Relaxed structures from a DFT study of interstitial H in amorphous In-Ga-Sn oxide (In:Ga:Sn = 4:1:1)

They can include metastable forms and reference structures, such as a clean host or a free molecule. Learned potentials proposed many of the starting structures, and made any amorphous part.

A periodic cell (Ga10HIn40O95Sn10, charge +1), relaxed in r2SCAN:
156
Lattice="12.7366 0 0 0 12.7366 0 0 0 12.7366" pbc="T T T"
In 1.095 8.249 0.03
O 11.73 8.375 0.193
O 12.628 0.431 0.427
O 2.991 4.958 0.523
O 10.199 11.43 0.51
O 12.404 3.189 0.687
O 9.662 1.609 0.827
O 4.484 2.576 0.753
In 0.651 5.123 0.772
In 4.154 0.569 0.877
O 11.195 5.732 0.932
O 6.152 12.253 0.896
In 10.285 3.684 0.999
In 1.064 11.524 0.994
Ga 10.92 0.294 1.214
O 5.477 7.059 1.274
O 2.086 9.65 1.348
In 7.424 8.044 1.373
O 8.166 4.423 1.529
O 9.509 8.291 1.69
In 6.572 2.917 1.796
O 4.642 10.064 1.762
O 0.774 7.018 1.909
In 11.385 7.389 2.25
O 12.271 10.748 2.177
In 10.205 10.16 2.271
O 2.314 1.603 2.392
In 3.183 3.818 2.362
In 0.29 2.222 2.59
O 1.05 4.238 2.675
O 5.268 4.34 2.697
Sn 5.972 11.255 2.729
O 7.214 9.628 2.83
O 4.765 0.307 2.884
O 11.622 0.78 2.889
Ga 3.277 9.913 3.033
O 10.471 3.744 3.077
Sn 5.198 6.288 3.168
O 2.246 11.546 3.215
O 3.217 5.885 3.29
O 7.25 6.748 3.311
In 8.782 5.109 3.417
Ga 1.762 6.947 3.494
O 9.772 11.509 3.687
O 6.692 2.538 3.845
O 10.478 6.294 3.882
O 2.126 8.725 3.936
O 11.506 8.808 3.883
In 0.499 10.046 3.851
Sn 3.127 0.515 3.959
O 7.179 12.143 4.001
In 11.945 4.656 4.223
O 4.684 10.528 4.26
O 3.666 2.834 4.361
O 4.841 7.828 4.434
In 6.858 8.513 4.602
In 11.226 12.549 4.723
O 0.264 2.861 4.779
Ga 5.371 3.507 4.778
O 0.48 6.342 4.751
In 6.635 0.974 5.182
O 5.443 5.279 5.262
In 8.53 11.098 5.314
O 0.168 11.462 5.287
O 8.239 4.665 5.355
In 10.486 7.709 5.426
O 8.792 8.923 5.441
O 2.032 0.961 5.529
In 2.107 3.205 5.688
O 4.661 0.136 5.773
O 10.538 1.41 5.786
O 6.733 10.141 6.155
O 11.343 4.455 6.255
Ga 7.005 5.625 6.309
Sn 4.822 10.833 6.266
O 2.418 5.195 6.376
In 4.235 7.167 6.372
O 2.765 10.796 6.367
O 10.31 11.365 6.426
O 5.667 2.481 6.465
O 7.84 0.074 6.611
O 6.552 7.391 6.558
Sn 1.364 12.197 6.747
In 12.085 2.479 6.772
Ga 9.562 4.482 6.784
Sn 0.778 6.441 6.774
O 9.265 6.493 6.788
O 2.16 7.874 6.828
O 8.669 2.825 7.138
O 11.806 7.451 7.133
Ga 9.364 1.096 7.156
O 4.426 9.127 7.448
In 7.83 8.771 7.524
O 12.621 0.474 7.571
O 1.255 3.057 7.636
Sn 4.589 1.065 7.71
Ga 2.41 9.473 7.691
In 11.289 10.323 7.85
O 0.681 10.479 7.949
O 6.866 4.92 8.027
O 5.288 11.69 8.116
O 2.764 0.244 8.165
O 4.341 6.201 8.189
O 9.839 8.903 8.181
In 7.112 2.952 8.447
O 10.914 2.287 8.489
In 2.894 4.741 8.45
Sn 10.113 6.928 8.578
O 3.787 2.785 8.693
O 9.948 4.901 8.667
O 1.002 5.799 8.69
O 9.301 0.124 8.755
In 7.331 12.147 8.911
O 6.156 1.232 8.961
In 1.876 1.824 9.214
O 8.042 7.236 9.28
O 7.169 9.927 9.278
In 11.298 0.409 9.402
In 6.005 6.209 9.393
In 4.909 9.84 9.457
O 2.766 9.973 9.468
O 11.527 11.053 9.857
Sn 10.312 3.464 10.039
In 1.079 11.128 10.044
O 0.583 0.471 10.241
O 8.312 2.942 10.213
Ga 0.002 5.626 10.231
O 11.273 6.768 10.206
O 12.277 3.861 10.511
O 3.166 5.299 10.564
O 5.665 7.933 10.574
Sn 7.701 8.517 10.867
H 2.328 5.646 10.972
O 10.706 1.648 11.075
O 9.664 8.791 11.139
O 7.669 12.35 11.059
O 2.14 2.486 11.209
O 5.682 5.063 11.303
O 5.061 10.851 11.271
O 0.888 6.236 11.736
In 8.564 1.362 11.754
In 0.11 1.995 11.77
In 3.765 3.626 11.793
O 9.742 4.552 11.764
In 11.103 10.149 11.806
O 0.569 10.292 11.868
O 3.087 8.167 12.017
In 7.645 4.636 12.075
In 10.267 6.926 12.136
Ga 6.645 11.293 12.147
O 8.04 6.854 12.247
In 4.407 6.627 12.253
O 7.243 9.576 12.527
O 7.081 2.623 12.582
In 3.691 10.066 12.644
O 2.854 12.054 12.719

A periodic cell (Ga10HIn40O95Sn10, charge +1), relaxed in HSE06:
156
Lattice="12.7366 0 0 0 12.7366 0 0 0 12.7366" pbc="T T T"
In 1.095 8.238 0.027
O 11.732 8.376 0.182
O 12.625 0.407 0.394
O 2.983 4.931 0.546
O 10.22 11.432 0.495
O 4.487 2.501 0.693
O 12.382 3.189 0.68
In 4.241 0.496 0.822
O 9.669 1.621 0.803
In 0.575 5.139 0.782
O 11.158 5.758 0.918
O 6.178 12.226 0.925
In 10.264 3.694 0.997
In 1.063 11.51 0.966
Ga 10.925 0.307 1.184
O 5.494 7.065 1.324
O 2.082 9.642 1.312
In 7.432 8.067 1.38
O 8.171 4.445 1.576
O 9.508 8.335 1.727
In 6.544 2.96 1.799
O 4.617 10.088 1.764
O 0.745 7.03 1.916
O 12.28 10.72 2.157
In 11.362 7.407 2.25
In 10.219 10.191 2.253
O 2.244 1.701 2.412
In 3.131 3.868 2.427
In 0.222 2.276 2.61
O 5.223 4.364 2.632
O 0.998 4.288 2.673
O 7.164 9.61 2.846
Sn 5.945 11.239 2.761
O 4.706 0.291 2.869
O 11.619 0.772 2.867
Ga 3.249 9.94 3.02
O 10.513 3.773 3.063
Sn 5.216 6.28 3.212
O 2.205 11.563 3.154
O 3.219 5.93 3.278
O 7.261 6.746 3.333
In 8.806 5.122 3.445
Ga 1.746 6.965 3.495
O 9.762 11.506 3.68
O 6.625 2.526 3.829
In 0.473 10.047 3.85
Sn 3.042 0.537 3.867
O 10.492 6.306 3.892
O 2.104 8.75 3.913
O 11.517 8.796 3.903
O 7.161 12.139 3.996
In 11.957 4.681 4.249
O 4.643 10.546 4.268
O 3.642 2.888 4.373
O 4.866 7.811 4.48
In 6.878 8.495 4.617
In 11.217 12.542 4.706
O 0.27 2.867 4.78
Ga 5.354 3.488 4.826
O 0.511 6.338 4.78
In 6.634 0.971 5.178
O 5.471 5.268 5.242
O 0.194 11.504 5.242
In 8.527 11.097 5.306
O 8.24 4.664 5.363
In 10.496 7.714 5.445
O 2.088 0.942 5.518
O 8.796 8.919 5.451
In 2.095 3.181 5.715
O 4.723 0.125 5.834
O 10.545 1.386 5.783
O 6.732 10.134 6.141
O 11.324 4.414 6.243
Ga 7.01 5.62 6.328
Sn 4.834 10.843 6.277
O 2.409 5.16 6.409
In 4.276 7.217 6.423
O 2.775 10.8 6.382
O 10.333 11.321 6.379
O 5.665 2.484 6.464
O 7.86 0.076 6.575
O 6.577 7.389 6.586
Sn 1.372 12.192 6.732
In 12.069 2.463 6.764
Ga 9.562 4.471 6.784
Sn 0.821 6.44 6.796
O 9.28 6.479 6.785
O 2.188 7.874 6.856
Ga 9.361 1.096 7.146
O 8.663 2.818 7.131
O 11.822 7.376 7.127
In 7.858 8.782 7.529
O 4.438 9.151 7.457
O 12.63 0.458 7.554
O 1.218 3.021 7.626
Sn 4.593 1.054 7.707
Ga 2.42 9.486 7.703
In 11.274 10.355 7.861
O 0.674 10.477 7.936
O 2.77 0.234 8.146
O 6.847 4.925 8.051
O 9.885 8.875 8.134
O 4.356 6.199 8.204
O 5.309 11.667 8.15
In 7.12 2.959 8.443
O 10.907 2.273 8.482
In 2.927 4.728 8.454
Sn 10.123 6.909 8.565
O 9.322 0.074 8.712
O 3.754 2.757 8.651
O 9.938 4.888 8.666
O 1.032 5.78 8.706
O 6.165 1.236 8.926
In 7.345 12.161 8.929
In 1.85 1.793 9.179
O 8.089 7.248 9.284
O 7.248 9.969 9.261
In 11.295 0.41 9.395
In 6.015 6.246 9.419
In 4.936 9.87 9.459
O 2.772 9.987 9.474
O 11.523 11.057 9.851
Sn 10.298 3.452 10.03
In 1.07 11.121 10.024
O 0.573 0.447 10.216
O 8.338 2.868 10.17
Ga 0.007 5.615 10.23
O 11.273 6.749 10.194
O 12.24 3.868 10.516
O 5.731 8.033 10.477
O 3.179 5.189 10.579
Sn 7.73 8.55 10.843
H 2.354 5.57 10.961
O 10.712 1.64 11.061
O 9.686 8.811 11.124
O 7.649 12.395 11.077
O 2.064 2.457 11.168
O 5.732 5.196 11.338
O 5.075 10.843 11.298
In 8.543 1.407 11.758
In 0.072 1.982 11.76
In 3.643 3.541 11.849
O 9.7 4.521 11.764
O 0.884 6.214 11.75
In 11.118 10.155 11.799
O 0.57 10.274 11.839
In 10.283 6.953 12.11
O 3.116 8.104 12.065
In 7.64 4.728 12.153
Ga 6.667 11.289 12.157
O 8.082 6.902 12.27
In 4.365 6.53 12.39
O 7.283 9.585 12.517
O 7.105 2.704 12.602
In 3.698 10.028 12.637
O 2.872 12.027 12.727

A periodic cell (Ga10HIn40O95Sn10, charge -1), relaxed in r2SCAN:
156
Lattice="12.7366 0 0 0 12.7366 0 0 0 12.7366" pbc="T T T"
In 1.044 8.255 0.013
O 11.681 8.391 0.202
O 12.544 0.265 0.378
O 10.137 11.413 0.518
O 2.753 4.971 0.614
In 3.423 0.896 0.808
O 4.482 2.691 0.82
O 12.341 3.16 0.753
In 0.524 5.132 0.825
O 9.681 1.582 0.85
In 10.258 3.669 1.008
O 11.136 5.759 0.974
In 0.995 11.412 0.998
O 6.624 12.233 0.958
Ga 10.905 0.249 1.259
O 5.417 7.112 1.345
In 7.399 8.055 1.328
O 2.092 9.603 1.335
O 8.188 4.434 1.47
In 6.488 2.912 1.674
O 9.467 8.304 1.724
O 4.648 10.089 1.689
O 0.724 7.063 1.939
O 12.201 10.656 2.181
In 11.354 7.452 2.258
In 10.086 10.182 2.291
O 2.198 1.617 2.469
In 3.115 3.893 2.458
O 4.61 0.278 2.575
Sn 5.974 11.335 2.612
In 0.194 2.297 2.711
O 0.967 4.311 2.74
O 5.248 4.397 2.665
O 7.199 9.652 2.782
O 11.652 0.724 2.92
Ga 3.272 9.939 2.971
O 10.523 3.731 3.084
O 3.197 5.971 3.245
Sn 5.203 6.308 3.239
O 2.197 11.541 3.172
O 7.254 6.767 3.307
In 8.806 5.106 3.359
Ga 1.726 6.998 3.512
O 6.733 2.559 3.682
O 9.736 11.573 3.687
Sn 3.179 0.477 3.94
O 10.476 6.313 3.869
O 2.133 8.766 3.936
O 11.498 8.818 3.945
In 0.483 10.056 3.876
O 7.113 12.122 4.027
O 4.664 10.583 4.177
O 3.658 2.854 4.306
In 11.955 4.721 4.262
O 4.838 7.877 4.463
In 6.868 8.568 4.556
Ga 5.398 3.489 4.676
O 0.306 2.915 4.821
O 0.477 6.413 4.798
In 11.218 12.538 4.78
In 6.838 1.065 5.096
O 5.413 5.288 5.18
O 8.25 4.662 5.278
In 8.525 11.124 5.331
O 0.178 11.46 5.324
O 8.806 8.933 5.414
O 2.017 0.938 5.469
In 10.51 7.704 5.453
O 4.659 0.156 5.601
O 10.44 1.413 5.784
In 2.204 3.147 5.827
Ga 6.998 5.659 6.148
O 6.741 10.15 6.11
O 5.815 2.46 6.232
O 11.208 4.439 6.213
Sn 4.85 10.875 6.182
O 2.467 5.275 6.347
In 4.254 7.245 6.414
O 2.799 10.838 6.361
O 10.348 11.297 6.38
O 6.566 7.424 6.517
O 7.883 0.099 6.612
In 12.007 2.512 6.689
Ga 9.463 4.492 6.816
Sn 0.872 6.485 6.813
O 9.286 6.508 6.786
O 2.191 7.973 6.843
Sn 1.399 12.231 6.757
Ga 9.332 1.216 7.25
O 11.851 7.365 7.153
O 8.558 2.887 7.276
O 4.468 9.205 7.435
O 12.623 0.503 7.538
Sn 4.654 1.131 7.475
O 3.557 2.821 7.537
In 7.917 8.781 7.48
O 0.998 3.23 7.609
Ga 2.468 9.555 7.732
O 6.869 4.979 7.807
In 11.33 10.416 7.896
O 0.741 10.548 8.01
O 5.34 11.799 7.99
O 2.805 0.31 8.15
O 9.962 8.901 8.103
O 4.327 6.324 8.285
In 3 4.774 8.371
O 10.905 2.292 8.462
Sn 10.212 6.92 8.559
O 9.371 0.078 8.73
O 9.937 4.903 8.71
In 7.117 3.202 8.808
O 1.179 5.934 8.754
O 6.089 1.401 8.872
In 7.332 12.269 8.862
In 1.833 1.966 9.007
In 6.165 6.297 9.248
O 8.171 7.298 9.212
O 7.269 10.02 9.181
In 11.36 0.459 9.401
In 5.022 9.895 9.425
O 2.864 10.071 9.496
O 11.589 11.138 9.893
O 2.794 3.572 10.018
Sn 10.455 3.464 10.056
In 1.194 11.242 10.109
O 0.719 0.605 10.193
O 8.562 2.74 10.246
O 11.37 6.736 10.191
Ga 0.169 5.637 10.258
O 6.382 4.593 10.41
O 5.792 8.039 10.38
O 12.427 3.859 10.523
Sn 7.756 8.555 10.799
O 7.686 12.36 10.992
O 10.859 1.644 11.106
O 9.723 8.793 11.075
O 5.134 10.888 11.269
H 4.606 5.311 11.491
O 9.852 4.569 11.739
In 8.608 1.293 11.805
O 0.854 6.281 11.832
O 0.548 10.245 11.825
In 11.097 10.18 11.807
In 0.151 1.922 11.873
In 3.514 3.609 11.911
In 7.75 4.611 11.952
O 3.046 8.212 11.97
In 10.305 6.906 12.086
O 8.059 6.852 12.198
Ga 6.723 11.31 12.163
O 2.184 2.074 12.259
O 7.132 2.639 12.515
O 7.297 9.557 12.476
In 4.058 6.596 12.616
In 3.707 10.101 12.583
O 2.717 11.962 12.606

A periodic cell (Ga10HIn40O95Sn10, charge -1), relaxed in HSE06:
156
Lattice="12.7366 0 0 0 12.7366 0 0 0 12.7366" pbc="T T T"
In 1.033 8.254 0.021
O 11.674 8.411 0.206
O 12.555 0.277 0.39
O 10.17 11.418 0.513
O 2.732 4.964 0.611
In 3.401 0.908 0.828
O 9.684 1.593 0.818
O 4.47 2.683 0.812
O 12.336 3.165 0.755
In 0.504 5.136 0.831
In 10.258 3.677 1.009
O 11.123 5.779 0.958
In 0.98 11.405 0.983
O 6.592 12.188 0.966
Ga 10.909 0.271 1.244
In 7.407 8.072 1.329
O 2.058 9.607 1.329
O 5.436 7.105 1.356
O 8.198 4.45 1.488
In 6.467 2.955 1.665
O 4.613 10.072 1.705
O 9.465 8.338 1.758
O 0.702 7.058 1.944
O 12.211 10.679 2.203
In 11.338 7.45 2.262
In 10.126 10.201 2.279
O 2.181 1.595 2.485
In 3.104 3.929 2.472
O 4.582 0.252 2.587
O 5.229 4.419 2.635
Sn 5.945 11.308 2.618
In 0.194 2.3 2.716
O 0.968 4.306 2.732
O 7.143 9.622 2.789
O 11.623 0.751 2.916
Ga 3.249 9.939 2.983
O 10.537 3.762 3.073
O 3.204 6.008 3.213
Sn 5.214 6.311 3.25
O 2.182 11.526 3.192
O 7.257 6.764 3.32
In 8.82 5.117 3.369
Ga 1.713 6.998 3.51
O 6.689 2.543 3.654
O 9.734 11.554 3.691
Sn 3.155 0.448 3.935
O 10.486 6.317 3.877
O 2.111 8.766 3.93
In 0.475 10.06 3.889
O 11.516 8.804 3.95
O 7.1 12.094 4.009
O 4.645 10.574 4.192
O 3.635 2.888 4.297
In 11.959 4.717 4.28
O 4.856 7.854 4.499
In 6.877 8.554 4.568
Ga 5.38 3.475 4.67
O 0.309 2.915 4.823
O 0.496 6.392 4.809
In 11.208 12.536 4.768
In 6.809 1.039 5.05
O 5.433 5.268 5.157
O 8.267 4.67 5.279
In 8.518 11.119 5.324
O 0.176 11.48 5.313
O 8.805 8.928 5.426
O 2.026 0.928 5.467
In 10.514 7.706 5.455
O 4.651 0.145 5.601
O 10.464 1.403 5.791
In 2.2 3.131 5.833
Ga 6.994 5.64 6.146
O 6.738 10.142 6.106
O 5.812 2.43 6.196
O 11.212 4.412 6.214
Sn 4.853 10.88 6.187
O 2.438 5.246 6.367
In 4.284 7.28 6.449
O 2.799 10.846 6.38
O 10.342 11.286 6.363
O 6.587 7.411 6.535
O 7.886 0.111 6.562
In 12.014 2.501 6.699
Ga 9.475 4.49 6.82
Sn 0.891 6.485 6.819
O 9.312 6.501 6.787
Sn 1.396 12.234 6.754
O 2.211 7.964 6.868
O 11.862 7.331 7.142
Ga 9.317 1.216 7.221
O 8.57 2.893 7.288
O 4.473 9.225 7.446
O 12.613 0.474 7.538
Sn 4.665 1.139 7.456
O 3.576 2.824 7.516
In 7.931 8.785 7.483
O 1.012 3.171 7.617
Ga 2.462 9.564 7.736
O 6.868 4.965 7.805
In 11.313 10.442 7.893
O 0.726 10.543 8.003
O 5.357 11.808 7.984
O 2.819 0.321 8.126
O 9.987 8.892 8.082
O 4.346 6.294 8.271
In 3.006 4.76 8.366
O 10.92 2.3 8.468
Sn 10.223 6.916 8.547
O 9.361 0.083 8.702
O 9.95 4.905 8.718
O 6.104 1.416 8.839
In 7.142 3.209 8.825
O 1.183 5.915 8.756
In 7.333 12.284 8.865
In 1.866 1.948 9.02
In 6.185 6.296 9.233
O 8.194 7.31 9.204
O 7.284 10.032 9.174
In 11.355 0.474 9.391
In 5.026 9.903 9.426
O 2.855 10.084 9.491
O 11.572 11.155 9.881
O 2.849 3.546 10.007
Sn 10.465 3.463 10.058
In 1.168 11.235 10.085
O 0.732 0.596 10.185
O 8.585 2.714 10.236
O 11.365 6.744 10.183
Ga 0.165 5.648 10.26
O 5.822 8.048 10.332
O 6.442 4.626 10.412
O 12.419 3.878 10.532
Sn 7.767 8.56 10.784
O 7.655 12.387 11.001
O 10.885 1.647 11.094
O 9.724 8.809 11.073
O 5.119 10.857 11.278
H 4.619 5.309 11.533
O 9.848 4.551 11.743
In 8.578 1.319 11.807
O 0.827 6.292 11.845
In 11.096 10.186 11.793
O 0.537 10.251 11.805
In 0.147 1.92 11.875
In 3.491 3.603 11.922
In 7.767 4.651 11.974
O 3.051 8.197 12.018
In 10.32 6.926 12.074
O 8.087 6.872 12.203
Ga 6.709 11.301 12.158
O 2.171 2.07 12.255
O 7.14 2.685 12.525
O 7.301 9.552 12.455
In 3.691 10.098 12.601
In 4.049 6.58 12.667
O 2.725 11.96 12.654

A periodic cell (Ga10HIn40O95Sn10, charge +1), relaxed in r2SCAN:
156
Lattice="12.7366 0 0 0 12.7366 0 0 0 12.7366" pbc="T T T"
O 3.291 5.341 0.011
In 1.139 8.197 0.036
O 11.763 8.327 0.176
O 12.528 0.319 0.343
O 10.182 11.422 0.478
O 9.508 1.572 0.845
O 12.175 3.122 0.801
In 3.354 0.944 0.852
O 4.463 2.743 0.92
In 0.289 5.083 0.852
O 11.018 5.763 1.033
In 0.935 11.413 0.987
O 6.626 12.234 0.986
In 10.117 3.627 1.052
Ga 10.852 0.33 1.159
O 5.573 7.133 1.297
O 2.076 9.61 1.334
In 7.461 8.116 1.377
O 8.12 4.422 1.521
In 6.52 2.874 1.735
O 9.522 8.362 1.688
O 4.65 10.063 1.695
O 0.7 6.976 1.937
O 12.213 10.636 2.231
In 11.36 7.489 2.292
In 10.1 10.249 2.253
In 3.25 3.855 2.427
O 2.177 1.485 2.541
O 1.198 4.192 2.487
O 4.6 0.247 2.597
Sn 5.967 11.316 2.626
In 0.233 2.258 2.688
O 5.331 4.41 2.716
O 7.209 9.649 2.845
O 11.589 0.754 2.853
Ga 3.281 9.877 2.976
O 10.437 3.755 3.127
O 3.234 5.948 3.103
Sn 5.226 6.334 3.178
O 2.19 11.45 3.242
In 8.747 5.13 3.424
O 7.271 6.772 3.359
Ga 1.743 6.923 3.485
O 9.721 11.532 3.727
O 6.731 2.535 3.752
O 10.44 6.335 3.895
O 2.148 8.683 3.916
In 0.523 10.019 3.917
Sn 3.173 0.372 3.974
O 11.555 8.781 4.01
O 7.106 12.085 4.053
O 4.658 10.552 4.197
O 3.712 2.842 4.311
In 11.863 4.718 4.295
O 4.846 7.827 4.484
In 6.861 8.536 4.61
In 11.236 12.519 4.698
O 0.315 2.983 4.752
Ga 5.422 3.489 4.754
O 0.515 6.295 4.78
In 6.774 1.003 5.12
O 5.402 5.267 5.273
O 8.229 4.696 5.377
In 8.512 11.085 5.354
O 0.134 11.43 5.359
O 2.005 0.917 5.481
In 10.514 7.704 5.491
O 8.806 8.919 5.472
O 4.663 0.124 5.643
O 10.562 1.386 5.768
In 2.216 3.148 5.767
O 6.73 10.104 6.155
Sn 4.83 10.801 6.202
O 11.252 4.472 6.263
O 2.528 5.292 6.346
Ga 6.95 5.619 6.283
O 5.894 2.444 6.355
In 4.211 7.166 6.436
O 2.778 10.807 6.368
O 10.294 11.423 6.467
O 7.856 0.068 6.644
O 6.529 7.375 6.628
In 12.025 2.535 6.722
Ga 9.509 4.523 6.837
Sn 0.872 6.429 6.822
Sn 1.375 12.204 6.764
O 9.285 6.54 6.852
O 2.16 7.943 6.855
O 8.741 2.804 7.14
Ga 9.413 1.055 7.16
O 11.866 7.34 7.181
Sn 4.583 1.037 7.527
O 3.53 2.744 7.469
In 7.913 8.724 7.521
O 4.433 9.151 7.471
O 12.729 0.593 7.637
O 1.024 3.309 7.572
Ga 2.433 9.524 7.744
In 11.307 10.438 7.911
O 6.867 4.888 7.989
O 0.71 10.552 8.017
O 5.319 11.727 8.015
O 2.776 0.236 8.205
O 9.957 8.903 8.167
O 4.322 6.261 8.343
In 7.147 2.914 8.394
In 2.995 4.692 8.362
O 10.97 2.329 8.536
Sn 10.257 6.931 8.605
O 9.958 4.923 8.715
O 9.327 0.156 8.785
O 1.194 5.881 8.782
O 6.006 1.313 8.936
In 1.744 1.92 8.93
In 7.318 12.209 8.875
O 7.222 9.954 9.232
In 6.127 6.26 9.327
O 8.114 7.262 9.28
In 4.961 9.925 9.445
In 11.324 0.499 9.489
O 2.822 10.07 9.5
O 11.581 11.175 9.905
O 2.888 3.437 9.987
Sn 10.35 3.487 10.083
In 1.177 11.274 10.112
O 8.324 2.962 10.182
O 11.41 6.702 10.248
O 0.699 0.661 10.273
Ga 0.184 5.577 10.28
O 5.735 7.997 10.536
O 12.358 3.843 10.61
Sn 7.776 8.572 10.832
O 7.634 12.389 10.987
O 10.689 1.695 11.146
O 9.75 8.773 11.077
O 5.675 5.161 11.179
O 5.114 10.896 11.289
In 8.484 1.392 11.723
In 3.819 3.546 11.788
O 9.737 4.571 11.775
In 11.142 10.141 11.804
O 0.572 10.241 11.825
In 0.176 2.017 11.888
O 0.964 6.113 11.899
In 7.623 4.684 12.027
O 3.126 8.23 11.96
In 10.283 6.905 12.114
In 4.691 6.903 12.175
O 8.056 6.882 12.22
Ga 6.704 11.332 12.178
H 2.441 5.66 12.322
O 2.179 2.341 12.436
O 6.983 2.702 12.488
O 7.313 9.588 12.486
In 3.662 10.155 12.604
O 2.669 12.02 12.632

A periodic cell (Ga10HIn40O95Sn10, charge +1), relaxed in HSE06:
156
Lattice="12.7366 0 0 0 12.7366 0 0 0 12.7366" pbc="T T T"
In 1.138 8.196 0.048
O 11.766 8.353 0.18
O 12.524 0.32 0.358
O 10.208 11.427 0.479
O 9.508 1.586 0.821
O 12.158 3.13 0.806
In 0.27 5.085 0.849
In 3.323 0.938 0.904
O 4.421 2.736 0.92
O 11.012 5.787 1.004
In 0.915 11.399 0.965
O 6.579 12.205 0.994
In 10.109 3.636 1.056
Ga 10.848 0.349 1.16
O 5.601 7.147 1.283
O 2.047 9.608 1.333
In 7.474 8.153 1.371
O 8.129 4.445 1.548
In 6.499 2.918 1.732
O 9.527 8.394 1.731
O 4.622 10.048 1.72
O 0.678 6.962 1.945
In 10.142 10.267 2.244
In 11.348 7.482 2.299
O 12.226 10.668 2.26
O 1.241 4.164 2.42
In 3.275 3.891 2.456
O 4.573 0.221 2.627
O 2.147 1.423 2.582
Sn 5.943 11.298 2.636
In 0.242 2.263 2.683
O 5.328 4.454 2.656
O 11.565 0.79 2.853
O 7.164 9.633 2.854
Ga 3.271 9.861 2.998
O 10.441 3.799 3.118
O 3.246 5.986 3.075
Sn 5.239 6.354 3.164
O 2.188 11.41 3.282
In 8.755 5.154 3.438
O 7.271 6.779 3.366
Ga 1.733 6.914 3.483
O 6.667 2.525 3.734
O 9.721 11.522 3.721
O 10.448 6.344 3.911
O 2.13 8.671 3.916
In 0.522 10.018 3.93
Sn 3.149 0.314 3.989
O 11.582 8.761 4.019
O 7.099 12.07 4.037
O 4.651 10.541 4.221
O 3.698 2.897 4.313
In 11.848 4.715 4.328
O 4.863 7.804 4.51
In 6.866 8.529 4.618
O 0.322 2.996 4.739
In 11.232 12.515 4.678
Ga 5.41 3.476 4.791
O 0.536 6.26 4.79
In 6.756 0.986 5.089
O 5.425 5.256 5.258
In 8.509 11.08 5.339
O 0.145 11.459 5.339
O 8.24 4.701 5.379
O 2.027 0.908 5.495
In 10.517 7.714 5.498
O 8.802 8.913 5.478
O 4.663 0.11 5.653
O 10.589 1.362 5.78
In 2.211 3.139 5.77
O 6.732 10.097 6.152
Sn 4.838 10.8 6.217
O 5.898 2.418 6.339
O 11.244 4.434 6.273
Ga 6.952 5.61 6.285
O 2.517 5.272 6.37
O 2.783 10.814 6.388
O 10.301 11.384 6.43
In 4.238 7.181 6.465
O 7.861 0.068 6.6
O 6.547 7.367 6.648
In 12.029 2.518 6.733
Ga 9.508 4.512 6.845
Sn 0.895 6.425 6.829
O 9.306 6.529 6.849
Sn 1.373 12.2 6.764
O 2.181 7.931 6.882
Ga 9.401 1.048 7.135
O 8.741 2.794 7.135
O 11.877 7.292 7.168
O 3.551 2.752 7.448
Sn 4.585 1.043 7.512
In 7.924 8.732 7.522
O 4.439 9.16 7.482
O 12.732 0.574 7.643
O 1.033 3.259 7.571
Ga 2.433 9.529 7.746
In 11.284 10.457 7.913
O 6.878 4.879 7.991
O 0.693 10.547 8.003
O 5.332 11.721 8.021
O 9.981 8.883 8.14
O 2.788 0.247 8.187
O 4.349 6.226 8.335
In 7.163 2.913 8.397
In 3.008 4.673 8.362
O 10.977 2.33 8.542
Sn 10.261 6.918 8.59
O 9.338 0.116 8.741
O 9.949 4.918 8.726
O 1.196 5.849 8.784
O 6.018 1.312 8.898
In 1.746 1.893 8.932
In 7.323 12.218 8.879
O 7.244 9.969 9.227
In 6.156 6.273 9.32
O 8.132 7.281 9.28
In 11.314 0.504 9.478
In 4.961 9.941 9.451
O 2.813 10.087 9.491
O 11.57 11.184 9.891
O 2.916 3.39 9.967
O 8.359 2.88 10.145
Sn 10.343 3.478 10.086
In 1.15 11.264 10.086
O 11.398 6.702 10.237
O 0.696 0.647 10.268
Ga 0.174 5.581 10.28
O 5.753 8.029 10.51
O 12.336 3.857 10.624
Sn 7.788 8.593 10.82
O 7.609 12.423 10.994
O 10.712 1.686 11.138
O 9.757 8.803 11.069
O 5.774 5.26 11.18
O 5.099 10.882 11.3
In 8.457 1.425 11.729
In 3.693 3.499 11.821
O 9.704 4.539 11.777
In 11.141 10.159 11.792
O 0.559 10.255 11.807
In 0.128 2.001 11.888
O 0.947 6.12 11.905
O 3.134 8.237 11.989
In 7.628 4.761 12.1
In 10.303 6.945 12.101
In 4.718 6.926 12.157
O 8.106 6.932 12.238
Ga 6.689 11.341 12.174
H 2.445 5.695 12.264
O 2.121 2.287 12.448
O 6.996 2.763 12.504
O 7.326 9.604 12.467
O 3.306 5.363 12.645
In 3.656 10.157 12.629
O 2.676 12.012 12.69
